Relaxed structures from a DFT study of a Si vacancy near the interface of Si4O5N2 on Si(001)

They can include metastable forms and reference structures, such as a clean host or a free molecule. Learned potentials proposed many of the starting structures, and made any amorphous part.

A periodic cell (H6N22O54Si153, charge +1, net moment 1 μB), relaxed in r2SCAN:
235
Lattice="11.5491 0 0 0 11.5491 0 -0.5436 -0.5228 28.8671" pbc="T T T"
O 0.48 11.15 0.141
O 10.901 7.318 0.158
O 3.245 10.967 0.173
Si 10.41 11.357 0.389
Si 9.33 3.862 0.5
Si 4.857 11.14 0.532
Si 2.151 3.618 0.636
O 5.254 6.043 0.655
Si 4.652 7.547 0.684
Si 5.065 3.342 0.777
Si 9.447 7.465 0.996
Si 2.332 7.571 1.044
Si 1.86 11.177 1.031
Si 10.008 1.814 1.582
O 5.657 8.131 1.834
Si 4.771 1.449 1.948
Si 9.542 9.629 1.944
Si 1.992 1.739 2.093
Si 5.498 5.203 2.084
Si 1.799 5.528 2.061
Si 9.394 5.499 2.205
Si 5.574 9.718 2.287
Si 1.804 9.375 2.434
Si 11.469 1.813 3.421
Si 11.4 5.559 3.436
Si 7.63 9.892 3.406
Si 7.436 5.439 3.464
Si 3.663 5.572 3.524
Si 11.308 9.444 3.525
Si 3.709 9.572 3.734
Si 3.636 1.721 3.861
Si 7.513 7.626 4.704
Si 11.34 7.492 4.827
Si 11.362 11.424 4.806
Si 7.537 0.285 4.852
Si 7.507 3.429 4.885
Si 11.406 3.69 4.852
Si 3.71 7.525 4.887
Si 3.69 3.751 4.997
Si 3.626 11.377 5.149
Si 9.398 7.542 6.15
Si 9.442 -0.041 6.191
Si 9.451 3.661 6.207
Si 1.732 7.544 6.191
Si 5.657 7.568 6.187
Si 5.671 -0.077 6.273
Si 1.729 3.7 6.288
Si 5.646 3.665 6.297
Si 1.635 11.422 6.311
Si 9.421 5.633 7.549
Si 9.423 9.507 7.501
Si 1.719 1.785 7.648
Si 9.488 1.794 7.642
Si 1.736 5.654 7.606
Si 5.649 5.654 7.582
Si 1.693 9.461 7.572
Si 5.628 9.49 7.565
Si 5.594 1.776 7.679
Si 3.692 5.647 8.938
Si 11.347 5.648 8.949
Si 3.648 9.504 8.882
Si 7.539 9.503 8.926
Si 11.332 9.5 8.917
Si -0.167 1.784 9.019
Si 3.654 1.759 8.98
Si 7.54 1.767 8.978
Si 7.54 5.63 8.964
Si -0.173 -0.163 10.346
Si 3.65 -0.172 10.314
Si 7.523 -0.154 10.346
Si -0.175 3.716 10.324
Si 3.674 3.696 10.291
Si 7.519 3.691 10.302
Si -0.192 7.604 10.29
Si 3.66 7.609 10.271
Si 7.534 7.59 10.292
Si 5.593 3.696 11.648
Si 9.434 3.656 11.639
Si 5.583 7.669 11.621
Si 1.76 -0.173 11.717
Si 5.561 -0.156 11.681
Si 9.452 -0.149 11.706
Si 1.766 3.677 11.665
Si 1.74 7.575 11.665
Si 9.454 7.616 11.651
Si 9.471 5.624 12.861
Si 5.531 5.707 12.861
Si 5.558 1.766 13.029
Si 1.746 5.606 12.979
Si 1.742 1.764 13.075
Si 9.439 1.77 13.072
Si 1.801 9.465 13.102
Si 5.613 9.529 13.126
Si 9.442 9.502 13.095
Si 7.506 5.785 14.058
Si -0.222 5.446 14.262
Si 3.687 5.687 14.32
Si 7.474 1.731 14.392
Si 3.67 1.82 14.448
Si -0.157 9.424 14.412
Si -0.188 1.715 14.454
Si 3.711 9.464 14.542
Si 7.549 9.634 14.53
Si 7.316 3.865 15.293
Si -0.134 7.371 15.535
Si 7.516 7.559 15.602
Si -0.188 -0.233 15.817
Si 3.733 -0.093 15.825
Si -0.271 3.619 15.845
Si 3.603 3.817 15.753
Si 3.725 7.481 15.886
Si 7.616 -0.006 16.067
Si 9.058 3.863 16.751
Si 5.614 4.451 16.809
Si 9.476 7.093 16.776
Si 1.674 6.883 16.933
Si 1.743 0.183 17.029
H 1.725 1.682 17.033
Si 5.766 6.804 16.955
Si 1.695 4.378 17.07
Si 5.577 -0.038 17.321
N 9.277 5.435 17.402
Si 9.674 -0.038 17.48
O 8.296 2.766 17.785
O 1.355 7.85 18.227
O 5.357 10.112 18.214
N 5.647 1.347 18.436
O 6.033 3.958 18.354
N 9.765 7.637 18.414
O 10.239 1.122 18.526
O 1.979 3.711 18.55
O 6.26 6.98 18.512
O 9.458 10.237 18.462
Si 6.896 2.604 18.615
Si 9.693 6.007 18.939
Si 1.839 -0.051 19.361
O 11.127 5.438 19.44
Si 9.374 8.936 19.422
N 3.554 -0.103 19.619
O 3.404 8.667 19.56
Si 4.418 9.938 19.555
Si 1.796 8.376 19.685
Si 4.535 1.321 19.798
Si 7.124 7.057 19.885
Si 10.862 1.327 20.031
N 1.04 1.489 19.951
Si 1.917 3.039 20.029
N 7.787 8.659 20.014
N 1.173 9.993 20.042
O 7.399 2.321 20.118
N 8.469 5.913 20.107
N 3.48 2.529 20.57
O 1.343 7.102 20.673
O 7.548 -0.305 20.802
Si 0.436 5.699 20.801
O 10.359 9.027 20.761
O 5.4 9.7 20.817
O 10.592 -0.001 20.905
O 10.138 2.509 20.88
H 6.137 6.824 20.939
O 1.316 4.295 20.969
Si 7.005 9.742 21.066
Si 7.042 1.181 21.239
Si -0.115 10.197 21.167
N 5.362 1.159 21.352
Si 9 5.634 21.709
N 10.731 5.863 22.003
H 2.889 0.537 22.091
Si 3.873 1.623 22.073
Si 9.247 2.672 22.249
O 8.606 4.152 22.219
O 8.001 1.642 22.458
O 8.106 6.691 22.547
O 7.309 9.271 22.602
O 0.543 10.373 22.649
O 5.651 7.398 23.341
Si 7.233 7.811 23.298
O 10.185 2.461 23.541
O 3.939 2.063 23.646
H 1.229 4.719 23.701
Si 10.943 6.162 23.685
O 10.79 7.744 24.047
Si 1.014 10.889 24.134
H 7.09 4.378 24.33
N 0.846 5.468 24.263
O 3.229 8.055 24.288
O 2.521 -0.072 24.357
O 9.648 5.529 24.453
O 0.062 0.552 24.6
Si 4.71 7.486 24.65
Si 3.58 1.04 24.898
Si 10.508 1.678 24.909
N 7.84 7.748 24.902
N 0.882 9.479 25.09
N 7.125 4.943 25.169
Si 8.389 6.091 25.304
Si 10.905 8.762 25.307
O 4.92 0.276 25.395
O 4.609 6.011 25.361
O 9.788 9.926 25.356
Si 2.196 8.486 25.486
O 9.223 0.944 25.582
N 5.385 8.595 25.785
O -0.475 2.784 25.937
Si 1.327 5.558 25.91
Si 7.061 8.83 26.006
N 7.272 10.556 25.991
O 3.037 1.938 26.136
Si 5.746 5.14 26.155
O 1.796 7.077 26.182
Si 8.906 11.019 26.177
O 2.454 4.462 26.285
Si 5.927 -0.093 26.624
O 2.975 9.35 26.59
O 10.875 7.948 26.705
N 5.096 3.67 26.787
Si 3.386 3.32 26.944
N 8.868 6.19 26.931
N -0.002 5.28 26.983
Si 4.455 9.063 27.124
O 6.467 1.277 27.314
Si -0.443 3.648 27.291
O 6.297 6.022 27.416
Si 10.456 6.545 27.412
O 7.43 8.394 27.538
N 5.083 10.515 27.836
O 9.254 10.969 27.766
Si 6.029 2.718 27.934
Si 7.62 6.812 27.931
O 9.719 3.654 28.089
O 4.381 7.881 28.219
O 0.553 2.866 28.296
O 7.337 3.373 28.623
H 1.267 7.291 28.553
N 3.106 3.139 28.654

A periodic cell (H6N22O54Si153, charge -2, net moment 2 μB), relaxed in r2SCAN:
235
Lattice="11.5491 0 0 0 11.5491 0 -0.5436 -0.5228 28.8671" pbc="T T T"
O 10.893 7.32 0.18
O 0.476 11.217 0.175
O 3.283 11.262 0.243
Si 10.399 11.394 0.422
Si 9.3 3.84 0.543
O 5.207 6.03 0.63
Si 4.918 11.33 0.619
Si 2.165 3.543 0.681
Si 4.63 7.541 0.7
Si 5.152 3.169 0.866
Si 9.447 7.464 1.046
Si 2.319 7.572 1.068
Si 1.865 11.305 1.077
Si 9.762 1.773 1.636
O 5.641 8.129 1.829
Si 5.49 5.156 2.037
Si 9.529 9.637 1.96
Si 1.805 5.508 2.058
Si 5.672 1.381 2.15
Si 1.838 1.78 2.228
Si 9.359 5.49 2.238
Si 5.566 9.735 2.26
Si 1.834 9.423 2.405
Si 11.337 1.833 3.401
Si 11.392 5.548 3.431
Si 7.61 9.866 3.43
Si 3.779 1.689 3.533
Si 3.678 5.531 3.516
Si 7.393 5.455 3.491
Si 11.329 9.465 3.505
Si 3.726 9.578 3.737
Si 7.506 7.634 4.644
Si 7.535 0.317 4.755
Si 7.501 3.391 4.79
Si 11.343 7.501 4.803
Si 11.322 11.446 4.798
Si 3.728 3.63 4.892
Si 11.352 3.684 4.858
Si 3.72 7.51 4.858
Si 3.653 -0.076 5.037
Si 9.386 7.544 6.12
Si 1.664 -0.107 6.228
Si 5.681 -0.082 6.201
Si 9.392 -0.072 6.162
Si 1.754 3.666 6.201
Si 5.659 3.673 6.232
Si 9.391 3.697 6.187
Si 1.742 7.537 6.162
Si 5.667 7.563 6.164
Si 1.747 5.622 7.549
Si 5.638 5.636 7.543
Si 9.425 5.639 7.532
Si 1.707 9.482 7.515
Si 5.618 9.505 7.517
Si 9.43 9.505 7.48
Si 1.718 1.78 7.604
Si 5.602 1.776 7.612
Si 9.469 1.792 7.588
Si 3.651 9.503 8.849
Si 3.665 1.759 8.93
Si 7.532 1.766 8.94
Si 3.691 5.647 8.906
Si 7.531 5.636 8.935
Si 11.359 5.644 8.913
Si 7.531 9.499 8.891
Si 11.348 9.493 8.88
Si 11.37 1.781 8.967
Si 3.649 7.609 10.244
Si -0.171 -0.164 10.308
Si 3.65 -0.169 10.279
Si 7.52 -0.155 10.312
Si -0.172 3.709 10.288
Si 3.674 3.691 10.257
Si 7.518 3.69 10.27
Si -0.169 7.6 10.26
Si 7.526 7.591 10.264
Si 1.767 3.674 11.638
Si 5.593 3.695 11.622
Si 9.435 3.654 11.61
Si 9.461 7.614 11.613
Si 5.577 7.666 11.597
Si 1.761 -0.173 11.688
Si 5.56 -0.156 11.655
Si 9.454 -0.152 11.675
Si 1.744 7.574 11.653
Si 9.477 5.624 12.835
Si 5.533 5.705 12.844
Si 5.558 1.765 13.009
Si 9.441 1.766 13.048
Si 1.751 5.601 12.963
Si 1.742 1.762 13.054
Si 1.801 9.467 13.086
Si 5.611 9.527 13.105
Si 9.447 9.498 13.069
Si 7.513 5.781 14.04
Si -0.219 5.449 14.248
Si 3.692 5.682 14.31
Si -0.188 1.715 14.437
Si 7.477 1.731 14.377
Si 3.67 1.818 14.434
Si -0.158 9.424 14.4
Si 3.712 9.464 14.529
Si 7.553 9.626 14.51
Si 7.326 3.865 15.287
Si -0.13 7.37 15.533
Si 7.526 7.553 15.593
Si 3.609 3.813 15.747
Si -0.191 -0.232 15.811
Si 3.732 -0.095 15.818
Si -0.268 3.619 15.833
Si 3.732 7.48 15.879
Si 7.616 -0.012 16.054
Si 9.064 3.864 16.75
Si 5.62 4.448 16.802
Si 9.483 7.088 16.779
Si 1.681 6.883 16.93
Si 1.742 0.177 17.026
Si 5.777 6.8 16.951
H 1.726 1.676 17.052
Si 1.699 4.375 17.064
Si 5.576 -0.04 17.312
N 9.282 5.432 17.42
Si 9.674 -0.038 17.477
O 8.302 2.765 17.789
O 1.364 7.842 18.238
O 5.358 10.112 18.218
N 5.648 1.343 18.439
O 6.037 3.954 18.355
N 9.769 7.636 18.424
O 10.237 1.118 18.538
O 6.281 6.974 18.513
O 9.467 10.238 18.471
Si 6.899 2.6 18.612
O 1.978 3.712 18.555
Si 9.695 6.008 18.953
Si 1.839 -0.055 19.361
Si 9.38 8.938 19.429
O 11.127 5.443 19.468
N 3.555 -0.104 19.625
O 3.407 8.667 19.573
Si 4.422 9.939 19.558
Si 1.797 8.373 19.695
Si 4.537 1.319 19.801
Si 7.133 7.059 19.892
Si 10.862 1.324 20.04
N 1.04 1.487 19.957
Si 1.919 3.039 20.033
N 7.793 8.664 20.021
O 7.402 2.315 20.116
N 8.479 5.921 20.13
N 1.177 9.99 20.057
N 3.481 2.525 20.576
O 1.347 7.101 20.688
O 7.552 -0.306 20.816
Si 0.435 5.699 20.83
O 10.364 9.03 20.772
O 5.405 9.703 20.82
O 10.597 -0.003 20.916
O 10.141 2.506 20.893
H 6.135 6.832 20.938
O 1.319 4.292 20.978
Si 7.009 9.739 21.082
Si 7.046 1.182 21.244
Si -0.107 10.198 21.19
N 5.365 1.16 21.354
Si 9.004 5.648 21.741
N 10.739 5.862 22.038
H 2.899 0.524 22.09
Si 3.876 1.615 22.085
O 8.61 4.155 22.223
Si 9.253 2.677 22.267
O 8.002 1.649 22.46
O 8.086 6.705 22.552
O 7.307 9.269 22.613
O 0.546 10.381 22.67
Si 7.219 7.815 23.336
O 5.634 7.425 23.375
O 3.94 2.06 23.648
O 10.188 2.465 23.554
Si 10.951 6.152 23.734
H 1.168 4.637 23.792
O 10.817 7.738 24.071
Si 1.015 10.899 24.169
N 0.85 5.445 24.312
O 3.227 8.085 24.332
O 2.522 -0.058 24.365
H 7.079 4.36 24.372
O 9.621 5.54 24.456
O 0.067 0.574 24.612
Si 4.704 7.506 24.706
Si 3.585 1.051 24.93
Si 10.499 1.687 24.941
N 7.828 7.752 24.929
N 0.881 9.491 25.12
N 7.1 4.953 25.189
Si 8.371 6.09 25.343
Si 10.905 8.763 25.336
O 9.787 9.925 25.347
O 4.924 0.284 25.405
O 4.596 6.019 25.379
Si 2.2 8.507 25.541
O 9.213 0.93 25.568
N 5.37 8.614 25.832
O 11.027 2.805 25.964
Si 1.337 5.552 25.975
Si 7.047 8.836 26.048
N 7.271 10.557 26
O 3.021 1.96 26.136
Si 5.722 5.137 26.195
O 1.791 7.083 26.197
Si 8.904 11.011 26.196
O 2.456 4.466 26.397
O 2.963 9.379 26.645
Si 5.932 -0.076 26.657
O 10.865 7.942 26.721
N 5.079 3.674 26.817
Si 3.386 3.292 27.046
N -0.011 5.283 27.009
N 8.863 6.186 26.956
Si 4.449 9.102 27.199
O 6.496 1.311 27.277
Si -0.424 3.644 27.347
O 6.292 6.049 27.418
Si 10.449 6.54 27.448
O 7.446 8.394 27.562
O 9.281 10.96 27.763
N 5.098 10.546 27.867
Si 6.038 2.729 27.975
Si 7.618 6.809 27.977
O 0.645 2.858 28.247
O 9.787 3.663 28.203
O 4.356 7.867 28.22
O 7.379 3.44 28.529
H 1.257 7.273 28.571
N 3.149 2.983 28.738

A periodic cell (H6N22O54Si153, charge +2), relaxed in r2SCAN:
235
Lattice="11.5491 0 0 0 11.5491 0 -0.5436 -0.5228 28.8671" pbc="T T T"
O 0.421 11.383 0.04
O 10.786 7.378 0.226
Si 4.685 11.408 0.297
Si 10.353 11.487 0.281
Si 2.219 3.573 0.641
Si 9.253 3.846 0.571
Si 5.271 3.235 0.808
Si 4.827 7.613 0.778
O 5.569 6.187 0.927
Si 1.787 11.465 0.927
Si 9.296 7.54 1.022
Si 2.447 7.579 1.051
Si 9.612 1.72 1.691
Si 9.39 9.866 1.805
O 5.709 8.539 1.86
Si 5.591 1.21 1.985
Si 1.815 5.526 2.019
Si 4.862 9.919 2.062
Si 1.832 1.84 2.211
Si 5.533 5.114 2.196
Si 9.315 5.536 2.239
Si 1.768 9.501 2.236
Si 7.861 0.315 2.576
Si 11.333 1.865 3.396
Si 11.382 5.57 3.389
Si 11.218 9.571 3.403
Si 3.78 1.652 3.542
Si 3.638 5.485 3.529
Si 7.458 5.106 3.591
Si 3.473 9.586 3.855
Si 11.326 7.557 4.702
Si 11.344 -0.062 4.778
Si 11.36 3.717 4.848
Si 7.565 0.713 4.888
Si 3.737 3.602 4.918
Si 3.654 7.464 4.853
Si 3.608 -0.047 5.095
Si 7.534 3.207 5.089
Si 7.464 6.945 5.08
Si 9.445 7.546 6.147
Si 5.67 -0.042 6.188
Si 9.436 -0.014 6.166
Si 1.745 3.658 6.213
Si 1.679 7.559 6.153
Si 5.555 7.558 6.227
Si 1.625 -0.073 6.278
Si 5.605 3.644 6.342
Si 9.488 3.67 6.301
Si 1.729 5.631 7.541
Si 1.699 9.494 7.521
Si 5.648 9.538 7.521
Si 9.392 9.537 7.471
Si 5.618 5.614 7.621
Si 9.434 5.63 7.596
Si 5.576 1.747 7.697
Si 1.701 1.802 7.652
Si 9.516 1.775 7.687
Si 3.653 9.522 8.843
Si 3.642 5.655 8.945
Si 7.532 9.511 8.921
Si 11.333 9.512 8.875
Si 3.634 1.751 8.988
Si 7.537 1.765 8.982
Si -0.165 5.647 8.957
Si 7.531 5.657 8.98
Si -0.152 1.777 9.057
Si 3.644 -0.178 10.315
Si -0.176 3.717 10.34
Si 3.668 3.695 10.29
Si 7.516 3.695 10.302
Si -0.178 7.621 10.269
Si 3.658 7.631 10.253
Si 7.526 7.609 10.299
Si -0.166 -0.18 10.354
Si 7.521 -0.151 10.352
Si 9.429 3.665 11.647
Si 9.463 7.626 11.639
Si 5.575 7.682 11.622
Si 1.763 -0.184 11.727
Si 5.557 -0.153 11.684
Si 9.455 -0.15 11.708
Si 1.767 3.688 11.68
Si 5.587 3.707 11.651
Si 1.744 7.594 11.661
Si 9.476 5.638 12.86
Si 5.527 5.718 12.864
Si 5.556 1.772 13.032
Si 1.753 5.624 12.982
Si 1.746 1.761 13.077
Si 9.443 1.771 13.073
Si 1.808 9.465 13.12
Si 5.611 9.535 13.135
Si 9.449 9.502 13.098
Si 7.509 5.796 14.059
Si -0.218 5.458 14.267
Si 3.69 5.699 14.333
Si 7.477 1.736 14.397
Si -0.155 9.429 14.423
Si -0.184 1.719 14.46
Si 3.672 1.824 14.459
Si 7.553 9.636 14.534
Si 3.717 9.468 14.56
Si 7.326 3.873 15.295
Si -0.125 7.378 15.549
Si 7.523 7.562 15.609
Si -0.179 -0.229 15.826
Si 3.735 -0.089 15.841
Si -0.261 3.627 15.846
Si 3.609 3.825 15.76
Si 3.732 7.488 15.908
Si 7.622 -0.004 16.071
Si 9.068 3.869 16.76
Si 5.625 4.452 16.818
Si 9.484 7.097 16.789
Si 5.778 6.806 16.969
Si 1.678 6.895 16.96
Si 1.748 0.175 17.053
H 1.727 1.673 17.056
Si 1.702 4.386 17.084
Si 5.585 -0.038 17.334
N 9.298 5.438 17.414
Si 9.683 -0.034 17.491
O 8.307 2.766 17.784
O 5.365 10.109 18.219
O 1.354 7.857 18.256
N 5.662 1.345 18.448
O 6.047 3.954 18.358
N 9.775 7.643 18.423
O 10.254 1.127 18.53
O 6.285 6.975 18.52
O 9.464 10.242 18.472
Si 6.912 2.6 18.625
O 1.982 3.71 18.557
Si 9.715 6.013 18.953
Si 1.852 -0.055 19.393
Si 9.383 8.942 19.435
O 11.147 5.452 19.464
N 3.57 -0.102 19.63
O 3.412 8.668 19.569
Si 4.429 9.936 19.565
Si 1.805 8.379 19.717
Si 4.552 1.321 19.812
Si 7.143 7.054 19.897
Si 10.876 1.33 20.036
N 1.054 1.487 19.963
Si 1.929 3.039 20.039
N 7.798 8.66 20.027
O 7.422 2.312 20.124
N 8.494 5.916 20.12
N 1.191 9.996 20.096
N 3.491 2.528 20.575
O 1.36 7.102 20.704
O 7.557 -0.309 20.83
Si 0.455 5.697 20.829
O 10.365 9.033 20.777
O 5.409 9.699 20.827
O 10.598 0.006 20.913
O 10.16 2.52 20.879
H 6.151 6.816 20.945
O 1.334 4.292 20.982
Si 7.012 9.737 21.084
Si -0.117 10.204 21.202
Si 7.063 1.183 21.258
N 5.379 1.176 21.371
Si 9.023 5.628 21.723
N 10.755 5.845 22.042
H 2.919 0.522 22.099
Si 3.879 1.63 22.08
O 8.619 4.147 22.224
Si 9.277 2.677 22.253
O 8.037 1.641 22.467
O 8.111 6.675 22.552
O 7.304 9.25 22.617
O 0.488 10.387 22.71
O 5.633 7.38 23.332
Si 7.222 7.782 23.296
O 10.241 2.489 23.537
O 3.892 2.094 23.649
Si 10.961 6.102 23.734
H 1.207 4.597 23.797
O 10.847 7.681 24.123
Si 0.977 10.9 24.192
H 7.087 4.357 24.309
N 0.835 5.362 24.345
O 3.197 8.057 24.322
O 2.491 -0.066 24.375
O 9.64 5.492 24.475
Si 4.679 7.461 24.632
O 0.055 0.579 24.697
Si 3.548 1.056 24.89
Si 10.464 1.695 24.92
N 7.833 7.706 24.901
N 7.105 4.915 25.152
N 0.871 9.488 25.159
O 4.903 0.285 25.334
O 4.569 5.977 25.325
Si 8.378 6.052 25.317
O 9.772 9.894 25.335
O 9.129 0.922 25.425
Si 10.902 8.737 25.354
Si 2.172 8.466 25.533
N 5.367 8.556 25.769
N 7.24 10.519 25.923
O 10.879 2.781 26.044
Si 1.306 5.518 25.991
Si 7.046 8.798 25.975
Si 5.714 5.115 26.116
Si 8.864 11.019 26.077
O 3.024 1.929 26.157
O 1.739 7.053 26.194
Si 5.913 -0.108 26.541
O 2.453 4.465 26.46
O 2.954 9.24 26.71
N 5.086 3.648 26.773
O 10.825 7.952 26.773
Si 3.397 3.27 27.014
N 8.838 6.14 26.962
N -0.035 5.278 27.071
Si 4.477 8.993 27.136
O 6.46 1.25 27.251
Si -0.416 3.627 27.387
O 6.254 5.997 27.381
Si 10.408 6.545 27.478
O 7.409 8.378 27.513
O 9.199 -0.464 27.666
N 5.056 10.503 27.761
Si 6.101 2.72 27.853
Si 7.563 6.791 27.912
O 0.776 2.856 28.168
O 4.5 7.799 28.225
O 7.472 3.405 28.374
O 9.96 3.603 28.475
H 1.449 7.218 28.522
O 2.559 -0.415 28.825
N 3.245 2.993 28.765

A periodic cell (H6N22O54Si153, charge +1, net moment 1 μB), relaxed in r2SCAN:
235
Lattice="11.5491 0 0 0 11.5491 0 -0.5436 -0.5228 28.8671" pbc="T T T"
O 10.897 7.28 0.165
O 0.333 11.17 0.184
Si 4.642 11.307 0.239
Si 10.262 11.356 0.418
Si 9.322 3.803 0.542
Si 2.23 3.598 0.66
Si 4.603 8.074 0.71
Si 5.313 3.405 0.862
Si 9.439 7.425 0.995
Si 1.738 11.314 1.01
Si 2.318 7.675 1.064
O 5.077 9.743 1.121
O 5.623 6.973 1.354
Si 9.684 1.735 1.662
Si 5.273 1.183 2.006
Si 1.846 5.567 2.024
Si 9.543 9.576 1.954
Si 1.74 1.806 2.149
Si 5.584 5.491 2.2
Si 9.369 5.472 2.223
Si 1.837 9.496 2.434
Si 5.628 10.363 2.682
Si 11.284 1.829 3.398
Si 11.416 5.562 3.407
Si 3.665 5.572 3.543
Si 11.329 9.474 3.532
Si 7.705 9.742 3.486
Si 3.573 1.671 3.573
Si 7.49 5.412 3.585
Si 3.693 9.612 3.849
Si 11.374 3.691 4.839
Si 11.363 7.498 4.809
Si 7.548 7.578 4.789
Si 11.313 11.456 4.814
Si 7.55 0.221 4.904
Si 7.519 3.372 4.931
Si 3.715 3.64 4.883
Si 3.726 7.516 4.919
Si 3.58 -0.053 5.14
Si 1.751 3.668 6.215
Si 9.457 3.666 6.236
Si 1.734 7.545 6.199
Si 9.448 7.535 6.189
Si 5.665 7.556 6.228
Si 1.601 -0.094 6.309
Si 5.63 -0.07 6.272
Si 9.442 -0.064 6.25
Si 5.618 3.643 6.273
Si 9.436 9.491 7.544
Si 1.749 5.618 7.571
Si 5.639 5.621 7.585
Si 9.432 5.623 7.58
Si 1.693 9.479 7.561
Si 5.615 9.498 7.573
Si 1.708 1.802 7.65
Si 5.593 1.776 7.686
Si 9.495 1.794 7.669
Si 3.685 5.629 8.937
Si 11.371 5.625 8.949
Si 3.638 9.5 8.888
Si 7.53 9.497 8.937
Si 11.351 9.493 8.938
Si -0.162 1.785 9.04
Si 3.647 1.752 8.98
Si 7.537 1.766 8.989
Si 7.533 5.621 8.972
Si 3.647 -0.177 10.319
Si -0.168 3.71 10.345
Si 3.672 3.684 10.297
Si 7.519 3.686 10.315
Si -0.177 7.585 10.292
Si 3.652 7.595 10.269
Si 7.522 7.58 10.297
Si -0.164 -0.168 10.361
Si 7.522 -0.159 10.353
Si 9.456 7.601 11.644
Si 5.574 7.657 11.626
Si 1.766 -0.183 11.732
Si 5.559 -0.165 11.686
Si 9.455 -0.158 11.711
Si 9.434 3.649 11.651
Si 1.772 3.664 11.681
Si 5.59 3.687 11.657
Si 1.744 7.56 11.676
Si 9.47 5.617 12.868
Si 5.527 5.697 12.87
Si 5.557 1.755 13.037
Si 1.751 5.593 12.993
Si 1.746 1.75 13.089
Si 9.441 1.758 13.08
Si 1.806 9.451 13.111
Si 5.61 9.518 13.13
Si 9.444 9.487 13.093
Si 7.505 5.773 14.065
Si -0.223 5.434 14.268
Si 3.689 5.674 14.335
Si 7.474 1.719 14.399
Si -0.156 9.409 14.414
Si -0.187 1.698 14.462
Si 3.673 1.805 14.461
Si 7.55 9.618 14.53
Si 3.713 9.449 14.553
Si 7.316 3.851 15.302
Si -0.132 7.359 15.541
Si 7.516 7.545 15.608
Si -0.188 -0.252 15.824
Si 3.735 -0.11 15.836
Si -0.272 3.603 15.848
Si 3.607 3.801 15.764
Si 3.727 7.467 15.901
Si 7.616 -0.023 16.07
Si 9.06 3.847 16.757
Si 5.617 4.431 16.824
Si 9.478 7.08 16.779
Si 1.673 6.867 16.942
Si 1.744 0.16 17.038
H 1.724 1.658 17.049
Si 5.77 6.784 16.964
Si 1.693 4.361 17.073
Si 5.58 -0.059 17.33
N 9.29 5.42 17.404
Si 9.673 -0.055 17.485
O 8.3 2.753 17.796
O 1.347 7.826 18.242
O 5.362 10.089 18.222
N 5.653 1.323 18.45
O 6.036 3.934 18.369
N 9.769 7.621 18.419
O 10.239 1.112 18.526
O 6.275 6.954 18.519
O 9.453 10.223 18.473
Si 6.902 2.581 18.628
O 1.972 3.688 18.551
Si 9.71 5.989 18.939
Si 1.842 -0.075 19.371
O 11.144 5.424 19.445
Si 9.374 8.918 19.429
N 3.558 -0.127 19.628
O 3.403 8.644 19.56
Si 4.419 9.913 19.559
Si 1.795 8.354 19.697
Si 4.539 1.296 19.808
Si 7.14 7.023 19.89
Si 10.861 1.307 20.031
N 1.04 1.464 19.958
Si 1.918 3.014 20.028
N 7.791 8.631 20.025
O 7.409 2.285 20.128
N 8.49 5.881 20.107
N 1.177 9.971 20.06
N 3.479 2.506 20.568
O 1.351 7.079 20.69
O 7.537 -0.338 20.83
Si 0.45 5.671 20.81
O 10.361 9.003 20.769
O 5.395 9.667 20.825
O 10.575 -0.027 20.887
O 10.151 2.483 20.902
H 6.156 6.778 20.942
O 1.33 4.269 20.974
Si 6.998 9.705 21.079
Si -0.122 10.183 21.17
Si 7.042 1.154 21.256
N 5.36 1.151 21.372
Si 9.023 5.589 21.706
N 10.751 5.807 22.02
H 2.902 0.505 22.096
Si 3.859 1.614 22.076
O 8.611 4.115 22.224
Si 9.254 2.637 22.269
O 8.007 1.609 22.473
O 8.137 6.649 22.541
O 7.288 9.216 22.613
O 0.514 10.399 22.656
O 5.66 7.284 23.293
Si 7.233 7.743 23.283
O 3.861 2.096 23.641
O 10.181 2.429 23.573
H 1.293 4.683 23.697
Si 10.956 6.079 23.709
O 10.791 7.661 24.07
O 3.206 7.955 24.221
Si 0.98 10.88 24.152
H 7.06 4.354 24.331
N 0.857 5.373 24.295
O 2.482 -0.065 24.371
O 9.653 5.454 24.469
Si 4.696 7.401 24.581
O 0.029 0.524 24.674
Si 3.549 1.05 24.887
N 7.842 7.683 24.888
Si 10.461 1.647 24.953
N 0.857 9.43 25.05
N 7.119 4.897 25.183
O 4.931 0.296 25.279
O 4.607 5.955 25.35
Si 8.394 6.032 25.308
Si 10.888 8.708 25.309
Si 2.169 8.421 25.408
O 9.77 9.873 25.372
O 9.166 0.89 25.577
N 5.375 8.553 25.664
Si 1.351 5.502 25.94
N 7.24 10.498 25.941
O 10.954 2.745 26.025
Si 7.042 8.772 25.959
O 3.052 1.895 26.187
Si 5.738 5.095 26.166
O 1.793 7.037 26.16
Si 8.867 10.966 26.173
O 2.488 4.435 26.402
Si 5.901 -0.116 26.519
O 2.952 9.324 26.477
O 10.864 7.909 26.716
N 5.107 3.62 26.788
N 8.857 6.138 26.942
Si 3.416 3.257 27.027
N 0.007 5.253 26.993
Si 4.43 9.011 26.979
O 6.422 1.217 27.285
Si -0.367 3.617 27.355
Si 10.451 6.502 27.42
O 6.271 5.93 27.475
O 7.357 8.332 27.503
N 4.989 10.492 27.676
O 9.147 10.924 27.773
Si 6.116 2.699 27.893
Si 7.597 6.762 27.934
O 4.333 7.762 28.012
O 0.82 2.872 28.161
O 7.525 3.341 28.355
O 9.984 3.648 28.407
H 1.284 7.396 28.559
N 3.268 3.05 28.791
O 2.495 10.67 28.857
